Relaxed structures from a DFT study of B2H6 adsorbed on hydroxylated rutile SnO2(110), with 4.7 terminal OH and 4.7 bridging OH per nm²

They can include metastable forms and reference structures, such as a clean host or a free molecule. Learned potentials proposed many of the starting structures, and made any amorphous part.

A slab (B2H30O108Sn48), relaxed in r2SCAN+rVV10 with the first 90 atoms held:
188
Lattice="11.7086 0 0 4.0184 10.9974 0 0 0 36" pbc="T T F"
H 0.828 0.143 5.003
H 3.453 1.976 5.006
H 6.062 3.806 5
H 8.692 5.643 5.003
H 11.317 7.475 5.007
H 13.927 9.304 5.001
O 2.922 1.295 5.444
O 5.537 3.125 5.444
O 8.164 4.962 5.444
O 10.786 6.794 5.445
O 13.402 8.622 5.445
O 4.319 10.459 5.444
H 6.565 1.755 5.693
H 9.187 3.588 5.692
H 11.807 5.422 5.694
H 2.718 7.256 5.695
H 5.341 9.089 5.694
H 7.963 10.921 5.693
O 7.095 1.01 6.107
O 9.716 2.843 6.107
O 12.337 4.676 6.109
O 3.249 6.51 6.108
O 5.871 8.343 6.108
O 8.492 10.176 6.108
O 9.669 0.12 7.24
O 12.29 1.953 7.241
O 3.202 3.786 7.242
O 5.824 5.619 7.24
O 8.445 7.452 7.241
O 11.066 9.284 7.242
Sn 2.659 1.777 7.392
Sn 5.279 3.61 7.392
Sn 7.901 5.443 7.391
Sn 10.522 7.275 7.392
Sn 13.143 9.109 7.392
Sn 4.056 10.942 7.392
Sn 8.5 1.793 7.465
Sn 11.122 3.626 7.466
Sn 2.034 5.459 7.466
Sn 4.655 7.292 7.465
Sn 7.277 9.125 7.465
Sn 9.898 10.958 7.466
O 4.719 1.633 7.638
O 7.339 3.466 7.635
O 9.961 5.299 7.638
O 12.582 7.132 7.638
O 3.494 8.965 7.635
O 6.116 10.798 7.637
O 7.262 0.776 8.745
O 9.883 2.609 8.745
O 12.504 4.442 8.746
O 3.417 6.274 8.745
O 6.038 8.107 8.745
O 8.659 9.94 8.746
O 11.658 0.071 9.449
O 2.571 1.904 9.449
O 5.192 3.738 9.449
O 7.813 5.571 9.449
O 10.434 7.403 9.45
O 13.056 9.236 9.45
Sn 1.314 0.911 10.747
O 5.114 1.058 10.712
Sn 3.936 2.744 10.747
O 7.735 2.891 10.712
Sn 6.556 4.577 10.747
O 10.356 4.724 10.713
Sn 9.178 6.41 10.747
O 12.977 6.557 10.713
Sn 11.799 8.243 10.747
O 3.89 8.39 10.713
Sn 14.42 10.076 10.748
O 6.511 10.223 10.714
Sn 7.173 0.904 10.802
Sn 9.794 2.737 10.802
Sn 12.415 4.57 10.802
Sn 3.328 6.403 10.802
Sn 5.949 8.236 10.802
Sn 8.57 10.069 10.803
O 9.226 0.759 10.857
O 11.847 2.592 10.857
O 2.76 4.425 10.857
O 5.381 6.258 10.858
O 8.002 8.091 10.858
O 10.623 9.924 10.857
O 2.657 1.782 12.054
O 5.278 3.615 12.054
O 7.899 5.448 12.054
O 10.52 7.28 12.055
O 13.141 9.114 12.055
O 4.054 10.947 12.054
O 7.123 0.977 12.848
O 9.744 2.809 12.848
O 12.365 4.642 12.848
O 3.278 6.475 12.848
O 5.899 8.308 12.848
O 8.52 10.141 12.849
O 9.642 0.165 14.044
O 12.263 1.998 14.044
O 3.175 3.831 14.043
O 5.797 5.664 14.044
O 8.418 7.497 14.044
O 11.039 9.33 14.044
Sn 11.695 0.02 14.1
Sn 2.607 1.853 14.1
Sn 5.228 3.686 14.098
Sn 7.85 5.519 14.098
Sn 10.471 7.352 14.1
Sn 13.092 9.185 14.101
Sn 5.845 0.013 14.155
O 4.666 1.699 14.19
Sn 8.466 1.847 14.155
O 7.287 3.532 14.191
Sn 11.087 3.679 14.156
O 9.909 5.365 14.19
Sn 13.708 5.512 14.154
O 12.53 7.198 14.191
Sn 4.621 7.346 14.154
O 3.442 9.031 14.19
Sn 7.242 9.178 14.156
O 6.063 10.864 14.191
O 7.21 0.851 15.453
O 9.832 2.684 15.453
O 12.453 4.518 15.453
O 3.367 6.349 15.452
O 5.986 8.181 15.454
O 8.607 10.016 15.453
O 11.607 0.147 16.156
O 2.519 1.98 16.157
O 5.136 3.813 16.153
O 7.763 5.648 16.153
O 10.383 7.48 16.157
O 13.004 9.311 16.157
O 5.063 1.121 17.265
O 7.684 2.953 17.26
O 10.304 4.788 17.263
O 12.928 6.62 17.268
O 3.839 8.452 17.263
O 6.46 10.286 17.266
Sn 1.28 0.962 17.437
Sn 3.901 2.794 17.437
Sn 6.525 4.624 17.424
Sn 9.145 6.462 17.436
Sn 11.766 8.293 17.438
Sn 14.388 10.126 17.436
Sn 7.123 0.976 17.51
Sn 9.744 2.811 17.51
Sn 12.364 4.644 17.512
Sn 3.278 6.475 17.507
Sn 5.898 8.31 17.512
Sn 8.52 10.142 17.511
O 9.2 0.802 17.661
O 11.82 2.635 17.662
O 2.734 4.468 17.663
O 5.358 6.298 17.671
O 7.975 8.133 17.664
O 10.597 9.966 17.663
O 2.687 1.744 18.795
O 5.309 3.581 18.788
O 7.925 5.409 18.788
O 10.55 7.242 18.794
O 13.173 9.076 18.795
O 4.085 10.909 18.794
H 3.217 0.998 19.209
H 5.839 2.84 19.211
H 8.456 4.665 19.208
H 11.08 6.495 19.208
H 13.703 8.333 19.211
H 4.618 10.164 19.207
O 6.865 1.465 19.457
O 9.478 3.302 19.455
O 12.099 5.126 19.458
O 3.038 6.967 19.454
O 5.638 8.796 19.46
O 8.261 10.627 19.459
H 6.339 0.786 19.903
H 8.943 2.63 19.902
H 11.567 4.447 19.898
H 2.544 6.282 19.925
H 5.088 8.137 19.907
H 7.737 9.945 19.904
H 5.813 5.753 20.664
H 6.944 4.177 21.302
H 4.144 4.969 21.534
B 6.679 5.311 21.554
B 4.997 5.782 21.693
H 7.523 6.128 21.729
H 4.744 6.913 21.964
H 5.852 5.323 22.577

A slab (B2H30O108Sn48), relaxed in r2SCAN+rVV10 with the first 90 atoms held:
188
Lattice="11.7086 0 0 4.0184 10.9974 0 0 0 36" pbc="T T F"
H 0.828 0.143 5.003
H 3.453 1.976 5.006
H 6.062 3.806 5
H 8.692 5.643 5.003
H 11.317 7.475 5.007
H 13.927 9.304 5.001
O 2.922 1.295 5.444
O 5.537 3.125 5.444
O 8.164 4.962 5.444
O 10.786 6.794 5.445
O 13.402 8.622 5.445
O 4.319 10.459 5.444
H 6.565 1.755 5.693
H 9.187 3.588 5.692
H 11.807 5.422 5.694
H 2.718 7.256 5.695
H 5.341 9.089 5.694
H 7.963 10.921 5.693
O 7.095 1.01 6.107
O 9.716 2.843 6.107
O 12.337 4.676 6.109
O 3.249 6.51 6.108
O 5.871 8.343 6.108
O 8.492 10.176 6.108
O 9.669 0.12 7.24
O 12.29 1.953 7.241
O 3.202 3.786 7.242
O 5.824 5.619 7.24
O 8.445 7.452 7.241
O 11.066 9.284 7.242
Sn 2.659 1.777 7.392
Sn 5.279 3.61 7.392
Sn 7.901 5.443 7.391
Sn 10.522 7.275 7.392
Sn 13.143 9.109 7.392
Sn 4.056 10.942 7.392
Sn 8.5 1.793 7.465
Sn 11.122 3.626 7.466
Sn 2.034 5.459 7.466
Sn 4.655 7.292 7.465
Sn 7.277 9.125 7.465
Sn 9.898 10.958 7.466
O 4.719 1.633 7.638
O 7.339 3.466 7.635
O 9.961 5.299 7.638
O 12.582 7.132 7.638
O 3.494 8.965 7.635
O 6.116 10.798 7.637
O 7.262 0.776 8.745
O 9.883 2.609 8.745
O 12.504 4.442 8.746
O 3.417 6.274 8.745
O 6.038 8.107 8.745
O 8.659 9.94 8.746
O 11.658 0.071 9.449
O 2.571 1.904 9.449
O 5.192 3.738 9.449
O 7.813 5.571 9.449
O 10.434 7.403 9.45
O 13.056 9.236 9.45
Sn 1.314 0.911 10.747
O 5.114 1.058 10.712
Sn 3.936 2.744 10.747
O 7.735 2.891 10.712
Sn 6.556 4.577 10.747
O 10.356 4.724 10.713
Sn 9.178 6.41 10.747
O 12.977 6.557 10.713
Sn 11.799 8.243 10.747
O 3.89 8.39 10.713
Sn 14.42 10.076 10.748
O 6.511 10.223 10.714
Sn 7.173 0.904 10.802
Sn 9.794 2.737 10.802
Sn 12.415 4.57 10.802
Sn 3.328 6.403 10.802
Sn 5.949 8.236 10.802
Sn 8.57 10.069 10.803
O 9.226 0.759 10.857
O 11.847 2.592 10.857
O 2.76 4.425 10.857
O 5.381 6.258 10.858
O 8.002 8.091 10.858
O 10.623 9.924 10.857
O 2.657 1.782 12.054
O 5.278 3.615 12.054
O 7.899 5.448 12.054
O 10.52 7.28 12.055
O 13.141 9.114 12.055
O 4.054 10.947 12.054
O 7.122 0.976 12.848
O 9.744 2.809 12.848
O 12.365 4.642 12.848
O 3.278 6.475 12.848
O 5.899 8.308 12.848
O 8.521 10.141 12.849
O 9.642 0.165 14.045
O 12.263 1.998 14.044
O 3.175 3.83 14.043
O 5.796 5.664 14.045
O 8.418 7.497 14.044
O 11.039 9.33 14.044
Sn 11.695 0.02 14.101
Sn 2.607 1.853 14.101
Sn 5.228 3.685 14.099
Sn 7.85 5.519 14.099
Sn 10.471 7.351 14.1
Sn 13.092 9.185 14.1
Sn 5.845 0.013 14.157
O 4.666 1.698 14.189
Sn 8.466 1.846 14.154
O 7.287 3.532 14.19
Sn 11.087 3.679 14.156
O 9.909 5.365 14.19
Sn 13.708 5.511 14.154
O 12.53 7.198 14.191
Sn 4.621 7.345 14.155
O 3.443 9.031 14.19
Sn 7.242 9.178 14.154
O 6.064 10.863 14.191
O 7.212 0.851 15.452
O 9.832 2.683 15.452
O 12.453 4.517 15.454
O 3.365 6.348 15.451
O 5.988 8.184 15.453
O 8.606 10.013 15.455
O 11.61 0.146 16.158
O 2.519 1.978 16.158
O 5.138 3.811 16.154
O 7.762 5.648 16.155
O 10.383 7.48 16.155
O 13.004 9.311 16.156
O 5.062 1.121 17.257
O 7.685 2.954 17.262
O 10.305 4.787 17.262
O 12.928 6.62 17.269
O 3.836 8.452 17.258
O 6.463 10.284 17.281
Sn 1.282 0.961 17.439
Sn 3.902 2.793 17.437
Sn 6.522 4.625 17.43
Sn 9.147 6.46 17.433
Sn 11.767 8.293 17.436
Sn 14.387 10.126 17.436
Sn 7.122 0.977 17.509
Sn 9.744 2.81 17.509
Sn 12.364 4.643 17.513
Sn 3.279 6.474 17.507
Sn 5.897 8.307 17.509
Sn 8.522 10.141 17.514
O 9.2 0.802 17.662
O 11.82 2.634 17.663
O 2.733 4.467 17.664
O 5.355 6.297 17.654
O 7.975 8.133 17.678
O 10.599 9.966 17.656
O 2.687 1.745 18.797
O 5.31 3.576 18.792
O 7.929 5.407 18.789
O 10.55 7.246 18.791
O 13.172 9.077 18.794
O 4.085 10.907 18.796
H 3.218 1.003 19.214
H 5.842 2.83 19.205
H 8.462 4.661 19.205
H 11.077 6.5 19.21
H 13.703 8.334 19.209
H 4.613 10.163 19.212
O 6.856 1.459 19.455
O 9.482 3.305 19.454
O 12.096 5.129 19.459
O 3.038 6.968 19.457
O 5.612 8.748 19.461
O 8.298 10.656 19.458
H 6.306 0.785 19.883
H 8.959 2.628 19.908
H 11.555 4.457 19.897
H 2.53 6.285 19.917
H 5.013 8.095 19.855
H 7.858 9.962 19.968
H 7.416 7.073 20.802
H 9.25 6.317 21.286
B 8.108 6.305 21.619
H 7.872 8.841 21.718
H 7.518 5.288 21.793
B 7.275 7.822 21.869
H 6.141 7.811 22.224
H 7.975 7.063 22.686

A slab (B2H30O108Sn48), relaxed in r2SCAN+rVV10 with the first 90 atoms held:
188
Lattice="11.7086 0 0 4.0184 10.9974 0 0 0 36" pbc="T T F"
H 0.828 0.143 5.003
H 3.453 1.976 5.006
H 6.062 3.806 5
H 8.692 5.643 5.003
H 11.317 7.475 5.007
H 13.927 9.304 5.001
O 2.922 1.295 5.444
O 5.537 3.125 5.444
O 8.164 4.962 5.444
O 10.786 6.794 5.445
O 13.402 8.622 5.445
O 4.319 10.459 5.444
H 6.565 1.755 5.693
H 9.187 3.588 5.692
H 11.807 5.422 5.694
H 2.718 7.256 5.695
H 5.341 9.089 5.694
H 7.963 10.921 5.693
O 7.095 1.01 6.107
O 9.716 2.843 6.107
O 12.337 4.676 6.109
O 3.249 6.51 6.108
O 5.871 8.343 6.108
O 8.492 10.176 6.108
O 9.669 0.12 7.24
O 12.29 1.953 7.241
O 3.202 3.786 7.242
O 5.824 5.619 7.24
O 8.445 7.452 7.241
O 11.066 9.284 7.242
Sn 2.659 1.777 7.392
Sn 5.279 3.61 7.392
Sn 7.901 5.443 7.391
Sn 10.522 7.275 7.392
Sn 13.143 9.109 7.392
Sn 4.056 10.942 7.392
Sn 8.5 1.793 7.465
Sn 11.122 3.626 7.466
Sn 2.034 5.459 7.466
Sn 4.655 7.292 7.465
Sn 7.277 9.125 7.465
Sn 9.898 10.958 7.466
O 4.719 1.633 7.638
O 7.339 3.466 7.635
O 9.961 5.299 7.638
O 12.582 7.132 7.638
O 3.494 8.965 7.635
O 6.116 10.798 7.637
O 7.262 0.776 8.745
O 9.883 2.609 8.745
O 12.504 4.442 8.746
O 3.417 6.274 8.745
O 6.038 8.107 8.745
O 8.659 9.94 8.746
O 11.658 0.071 9.449
O 2.571 1.904 9.449
O 5.192 3.738 9.449
O 7.813 5.571 9.449
O 10.434 7.403 9.45
O 13.056 9.236 9.45
Sn 1.314 0.911 10.747
O 5.114 1.058 10.712
Sn 3.936 2.744 10.747
O 7.735 2.891 10.712
Sn 6.556 4.577 10.747
O 10.356 4.724 10.713
Sn 9.178 6.41 10.747
O 12.977 6.557 10.713
Sn 11.799 8.243 10.747
O 3.89 8.39 10.713
Sn 14.42 10.076 10.748
O 6.511 10.223 10.714
Sn 7.173 0.904 10.802
Sn 9.794 2.737 10.802
Sn 12.415 4.57 10.802
Sn 3.328 6.403 10.802
Sn 5.949 8.236 10.802
Sn 8.57 10.069 10.803
O 9.226 0.759 10.857
O 11.847 2.592 10.857
O 2.76 4.425 10.857
O 5.381 6.258 10.858
O 8.002 8.091 10.858
O 10.623 9.924 10.857
O 2.657 1.782 12.054
O 5.278 3.615 12.054
O 7.899 5.448 12.054
O 10.52 7.28 12.055
O 13.141 9.114 12.055
O 4.054 10.947 12.054
O 7.123 0.976 12.848
O 9.744 2.809 12.848
O 12.365 4.642 12.848
O 3.278 6.475 12.848
O 5.899 8.308 12.848
O 8.52 10.141 12.848
O 9.642 0.165 14.044
O 12.262 1.997 14.043
O 3.175 3.83 14.044
O 5.797 5.664 14.044
O 8.418 7.497 14.044
O 11.039 9.329 14.045
Sn 11.694 0.019 14.1
Sn 2.607 1.852 14.098
Sn 5.229 3.686 14.098
Sn 7.85 5.519 14.1
Sn 10.471 7.351 14.101
Sn 13.092 9.184 14.101
Sn 5.845 0.013 14.156
O 4.666 1.699 14.191
Sn 8.466 1.846 14.156
O 7.288 3.532 14.189
Sn 11.087 3.678 14.154
O 9.909 5.364 14.191
Sn 13.709 5.512 14.154
O 12.53 7.197 14.191
Sn 4.621 7.345 14.156
O 3.442 9.03 14.19
Sn 7.242 9.177 14.155
O 6.063 10.863 14.19
O 7.211 0.851 15.453
O 9.832 2.685 15.454
O 12.454 4.515 15.452
O 3.365 6.348 15.454
O 5.987 8.182 15.453
O 8.607 10.015 15.453
O 11.606 0.146 16.157
O 2.516 1.979 16.153
O 5.142 3.814 16.153
O 7.763 5.646 16.156
O 10.383 7.477 16.158
O 13.004 9.311 16.157
O 5.063 1.119 17.26
O 7.683 2.954 17.262
O 10.307 4.787 17.269
O 12.927 6.619 17.264
O 3.839 8.452 17.265
O 6.46 10.285 17.266
Sn 1.28 0.96 17.437
Sn 3.904 2.79 17.424
Sn 6.524 4.628 17.435
Sn 9.145 6.459 17.438
Sn 11.767 8.292 17.437
Sn 14.387 10.126 17.437
Sn 7.123 0.977 17.511
Sn 9.743 2.81 17.512
Sn 12.366 4.641 17.507
Sn 3.277 6.476 17.512
Sn 5.899 8.308 17.511
Sn 8.52 10.14 17.511
O 9.199 0.801 17.662
O 11.821 2.634 17.663
O 2.737 4.465 17.67
O 5.354 6.3 17.663
O 7.976 8.132 17.663
O 10.598 9.966 17.661
O 2.688 1.748 18.789
O 5.304 3.576 18.788
O 7.929 5.408 18.794
O 10.551 7.243 18.796
O 13.172 9.075 18.794
O 4.084 10.907 18.795
H 3.218 1.008 19.212
H 5.834 2.832 19.209
H 8.459 4.661 19.208
H 11.082 6.5 19.211
H 13.706 8.331 19.207
H 4.614 10.161 19.209
O 6.858 1.468 19.456
O 9.477 3.291 19.458
O 12.127 5.131 19.455
O 3.02 6.965 19.46
O 5.638 8.791 19.459
O 8.263 10.629 19.457
H 6.322 0.797 19.902
H 8.944 2.613 19.897
H 11.632 4.446 19.925
H 2.478 6.302 19.912
H 5.112 8.111 19.901
H 7.738 9.95 19.904
H 3.166 3.921 20.66
H 4.306 2.358 21.301
H 1.504 3.141 21.54
B 4.037 3.491 21.55
B 2.355 3.958 21.692
H 4.878 4.313 21.719
H 2.098 5.089 21.959
H 3.215 3.506 22.576

A slab (B2H30O108Sn48), relaxed in r2SCAN+rVV10 with the first 90 atoms held:
188
Lattice="11.7086 0 0 4.0184 10.9974 0 0 0 36" pbc="T T F"
H 0.828 0.143 5.003
H 3.453 1.976 5.006
H 6.062 3.806 5
H 8.692 5.643 5.003
H 11.317 7.475 5.007
H 13.927 9.304 5.001
O 2.922 1.295 5.444
O 5.537 3.125 5.444
O 8.164 4.962 5.444
O 10.786 6.794 5.445
O 13.402 8.622 5.445
O 4.319 10.459 5.444
H 6.565 1.755 5.693
H 9.187 3.588 5.692
H 11.807 5.422 5.694
H 2.718 7.256 5.695
H 5.341 9.089 5.694
H 7.963 10.921 5.693
O 7.095 1.01 6.107
O 9.716 2.843 6.107
O 12.337 4.676 6.109
O 3.249 6.51 6.108
O 5.871 8.343 6.108
O 8.492 10.176 6.108
O 9.669 0.12 7.24
O 12.29 1.953 7.241
O 3.202 3.786 7.242
O 5.824 5.619 7.24
O 8.445 7.452 7.241
O 11.066 9.284 7.242
Sn 2.659 1.777 7.392
Sn 5.279 3.61 7.392
Sn 7.901 5.443 7.391
Sn 10.522 7.275 7.392
Sn 13.143 9.109 7.392
Sn 4.056 10.942 7.392
Sn 8.5 1.793 7.465
Sn 11.122 3.626 7.466
Sn 2.034 5.459 7.466
Sn 4.655 7.292 7.465
Sn 7.277 9.125 7.465
Sn 9.898 10.958 7.466
O 4.719 1.633 7.638
O 7.339 3.466 7.635
O 9.961 5.299 7.638
O 12.582 7.132 7.638
O 3.494 8.965 7.635
O 6.116 10.798 7.637
O 7.262 0.776 8.745
O 9.883 2.609 8.745
O 12.504 4.442 8.746
O 3.417 6.274 8.745
O 6.038 8.107 8.745
O 8.659 9.94 8.746
O 11.658 0.071 9.449
O 2.571 1.904 9.449
O 5.192 3.738 9.449
O 7.813 5.571 9.449
O 10.434 7.403 9.45
O 13.056 9.236 9.45
Sn 1.314 0.911 10.747
O 5.114 1.058 10.712
Sn 3.936 2.744 10.747
O 7.735 2.891 10.712
Sn 6.556 4.577 10.747
O 10.356 4.724 10.713
Sn 9.178 6.41 10.747
O 12.977 6.557 10.713
Sn 11.799 8.243 10.747
O 3.89 8.39 10.713
Sn 14.42 10.076 10.748
O 6.511 10.223 10.714
Sn 7.173 0.904 10.802
Sn 9.794 2.737 10.802
Sn 12.415 4.57 10.802
Sn 3.328 6.403 10.802
Sn 5.949 8.236 10.802
Sn 8.57 10.069 10.803
O 9.226 0.759 10.857
O 11.847 2.592 10.857
O 2.76 4.425 10.857
O 5.381 6.258 10.858
O 8.002 8.091 10.858
O 10.623 9.924 10.857
O 2.657 1.782 12.054
O 5.278 3.615 12.054
O 7.899 5.448 12.054
O 10.52 7.28 12.055
O 13.141 9.114 12.055
O 4.054 10.947 12.054
O 7.122 0.976 12.848
O 9.744 2.809 12.848
O 12.365 4.642 12.848
O 3.278 6.475 12.848
O 5.899 8.308 12.848
O 8.52 10.141 12.849
O 9.642 0.165 14.044
O 12.263 1.998 14.044
O 3.175 3.831 14.044
O 5.796 5.664 14.043
O 8.418 7.496 14.045
O 11.039 9.33 14.044
Sn 11.695 0.02 14.101
Sn 2.607 1.853 14.1
Sn 5.228 3.686 14.1
Sn 7.849 5.518 14.098
Sn 10.471 7.352 14.099
Sn 13.092 9.184 14.101
Sn 5.845 0.013 14.156
O 4.666 1.699 14.19
Sn 8.466 1.846 14.154
O 7.287 3.532 14.19
Sn 11.087 3.679 14.155
O 9.908 5.365 14.191
Sn 13.708 5.512 14.155
O 12.53 7.198 14.19
Sn 4.621 7.345 14.155
O 3.443 9.031 14.191
Sn 7.242 9.178 14.155
O 6.063 10.863 14.19
O 7.211 0.851 15.453
O 9.831 2.683 15.452
O 12.453 4.517 15.453
O 3.365 6.35 15.453
O 5.988 8.182 15.454
O 8.607 10.014 15.454
O 11.607 0.146 16.158
O 2.519 1.979 16.156
O 5.139 3.813 16.156
O 7.759 5.646 16.154
O 10.384 7.481 16.153
O 13.004 9.311 16.158
O 5.063 1.122 17.26
O 7.684 2.954 17.265
O 10.305 4.785 17.259
O 12.926 6.62 17.266
O 3.84 8.452 17.267
O 6.46 10.284 17.267
Sn 1.282 0.961 17.437
Sn 3.902 2.794 17.436
Sn 6.522 4.626 17.436
Sn 9.148 6.458 17.424
Sn 11.766 8.293 17.438
Sn 14.387 10.125 17.438
Sn 7.122 0.977 17.511
Sn 9.744 2.808 17.509
Sn 12.365 4.643 17.511
Sn 3.277 6.476 17.511
Sn 5.899 8.307 17.511
Sn 8.519 10.143 17.511
O 9.2 0.801 17.662
O 11.821 2.634 17.661
O 2.733 4.468 17.662
O 5.355 6.299 17.662
O 7.979 8.132 17.674
O 10.596 9.966 17.663
O 2.686 1.746 18.793
O 5.308 3.576 18.794
O 7.932 5.412 18.79
O 10.547 7.24 18.789
O 13.172 9.075 18.796
O 4.085 10.907 18.796
H 3.222 1.001 19.204
H 5.839 2.831 19.208
H 8.464 4.667 19.207
H 11.075 6.495 19.209
H 13.702 8.329 19.209
H 4.615 10.164 19.211
O 6.86 1.46 19.458
O 9.486 3.3 19.454
O 12.097 5.128 19.457
O 3.018 6.959 19.459
O 5.649 8.784 19.46
O 8.264 10.65 19.454
H 6.33 0.781 19.899
H 8.96 2.624 19.905
H 11.558 4.453 19.897
H 2.492 6.278 19.902
H 5.123 8.104 19.907
H 7.741 9.987 19.927
H 8.323 7.423 20.688
H 9.292 5.756 21.374
H 9.746 8.609 21.544
B 8.364 6.469 21.593
B 8.645 8.192 21.702
H 7.268 6.037 21.754
H 7.726 8.915 21.929
H 8.662 7.251 22.613

A slab (B2H30O108Sn48), relaxed in r2SCAN+rVV10 with the first 90 atoms held:
188
Lattice="11.7086 0 0 4.0184 10.9974 0 0 0 36" pbc="T T F"
H 0.828 0.143 5.003
H 3.453 1.976 5.006
H 6.062 3.806 5
H 8.692 5.643 5.003
H 11.317 7.475 5.007
H 13.927 9.304 5.001
O 2.922 1.295 5.444
O 5.537 3.125 5.444
O 8.164 4.962 5.444
O 10.786 6.794 5.445
O 13.402 8.622 5.445
O 4.319 10.459 5.444
H 6.565 1.755 5.693
H 9.187 3.588 5.692
H 11.807 5.422 5.694
H 2.718 7.256 5.695
H 5.341 9.089 5.694
H 7.963 10.921 5.693
O 7.095 1.01 6.107
O 9.716 2.843 6.107
O 12.337 4.676 6.109
O 3.249 6.51 6.108
O 5.871 8.343 6.108
O 8.492 10.176 6.108
O 9.669 0.12 7.24
O 12.29 1.953 7.241
O 3.202 3.786 7.242
O 5.824 5.619 7.24
O 8.445 7.452 7.241
O 11.066 9.284 7.242
Sn 2.659 1.777 7.392
Sn 5.279 3.61 7.392
Sn 7.901 5.443 7.391
Sn 10.522 7.275 7.392
Sn 13.143 9.109 7.392
Sn 4.056 10.942 7.392
Sn 8.5 1.793 7.465
Sn 11.122 3.626 7.466
Sn 2.034 5.459 7.466
Sn 4.655 7.292 7.465
Sn 7.277 9.125 7.465
Sn 9.898 10.958 7.466
O 4.719 1.633 7.638
O 7.339 3.466 7.635
O 9.961 5.299 7.638
O 12.582 7.132 7.638
O 3.494 8.965 7.635
O 6.116 10.798 7.637
O 7.262 0.776 8.745
O 9.883 2.609 8.745
O 12.504 4.442 8.746
O 3.417 6.274 8.745
O 6.038 8.107 8.745
O 8.659 9.94 8.746
O 11.658 0.071 9.449
O 2.571 1.904 9.449
O 5.192 3.738 9.449
O 7.813 5.571 9.449
O 10.434 7.403 9.45
O 13.056 9.236 9.45
Sn 1.314 0.911 10.747
O 5.114 1.058 10.712
Sn 3.936 2.744 10.747
O 7.735 2.891 10.712
Sn 6.556 4.577 10.747
O 10.356 4.724 10.713
Sn 9.178 6.41 10.747
O 12.977 6.557 10.713
Sn 11.799 8.243 10.747
O 3.89 8.39 10.713
Sn 14.42 10.076 10.748
O 6.511 10.223 10.714
Sn 7.173 0.904 10.802
Sn 9.794 2.737 10.802
Sn 12.415 4.57 10.802
Sn 3.328 6.403 10.802
Sn 5.949 8.236 10.802
Sn 8.57 10.069 10.803
O 9.226 0.759 10.857
O 11.847 2.592 10.857
O 2.76 4.425 10.857
O 5.381 6.258 10.858
O 8.002 8.091 10.858
O 10.623 9.924 10.857
O 2.657 1.782 12.054
O 5.278 3.615 12.054
O 7.899 5.448 12.054
O 10.52 7.28 12.055
O 13.141 9.114 12.055
O 4.054 10.947 12.054
O 7.13 0.954 12.87
O 9.747 2.789 12.858
O 12.375 4.631 12.856
O 3.287 6.463 12.86
O 5.906 8.294 12.855
O 8.546 10.133 12.865
Sn 11.704 0.007 14.096
O 9.649 0.156 14.132
Sn 2.617 1.844 14.098
O 12.267 1.993 14.116
Sn 5.235 3.671 14.098
Sn 11.088 3.672 14.135
O 3.177 3.83 14.108
Sn 7.857 5.507 14.096
Sn 13.716 5.512 14.142
O 5.796 5.659 14.118
Sn 4.618 7.335 14.147
Sn 10.479 7.34 14.1
O 8.424 7.49 14.116
Sn 7.255 9.178 14.13
Sn 13.1 9.172 14.102
O 11.044 9.321 14.14
Sn 5.849 0.009 14.192
O 4.67 1.69 14.215
Sn 8.464 1.837 14.161
O 7.291 3.527 14.226
O 9.915 5.357 14.223
O 12.534 7.189 14.221
O 3.449 9.02 14.22
O 6.071 10.857 14.225
O 7.21 0.871 15.506
O 9.82 2.723 15.476
O 12.435 4.568 15.467
O 3.309 6.408 15.517
O 5.968 8.214 15.452
O 8.569 10.016 15.507
O 11.662 0.061 16.2
O 2.559 1.932 16.195
O 5.155 3.765 16.184
O 7.809 5.598 16.198
O 10.441 7.4 16.215
O 13.08 9.195 16.216
O 5.067 1.095 17.333
Sn 1.309 0.932 17.446
O 7.735 2.95 17.406
Sn 6.536 4.583 17.438
Sn 5.937 8.238 17.449
Sn 3.928 2.763 17.474
Sn 9.774 2.774 17.509
Sn 12.411 4.576 17.474
O 10.368 4.787 17.502
Sn 9.156 6.436 17.465
Sn 11.767 8.284 17.48
Sn 14.396 10.12 17.464
O 6.439 10.213 17.539
Sn 7.135 0.961 17.558
O 11.845 2.598 17.591
O 5.373 6.256 17.597
Sn 3.306 6.437 17.567
O 3.888 8.448 17.569
Sn 8.542 10.12 17.559
O 9.217 0.788 17.691
O 2.739 4.437 17.747
O 12.934 6.571 17.682
O 10.612 9.946 17.666
O 7.979 8.102 17.752
O 5.329 3.564 18.844
O 11.702 0.034 18.879
O 2.669 1.745 18.868
O 7.889 5.449 18.878
O 10.463 7.345 18.893
O 13.105 9.18 18.877
H 3.197 1.024 19.303
H 5.86 2.817 19.256
H 8.385 4.732 19.331
H 13.527 8.522 19.448
O 6.85 1.404 19.516
O 9.723 3.218 19.546
H 10.916 6.722 19.479
H 4.467 10.41 19.464
O 8.403 10.636 19.535
O 3.536 6.709 19.65
O 12.031 4.261 19.721
O 5.799 8.013 19.697
H 11.095 3.803 19.777
H 4.96 7.45 19.803
H 6.231 0.748 19.875
H 6.533 7.421 19.922
H 9.384 2.479 20.068
H 8.118 9.903 20.091
H 2.332 4.274 20.616
H 13.22 6.683 20.556
B 12.91 3.902 20.698
B 2.715 6.641 20.702
H 9.832 5.388 21.468
H 12.506 3.248 21.613
H 9.979 6.048 21.778
H 3.174 6.646 21.814
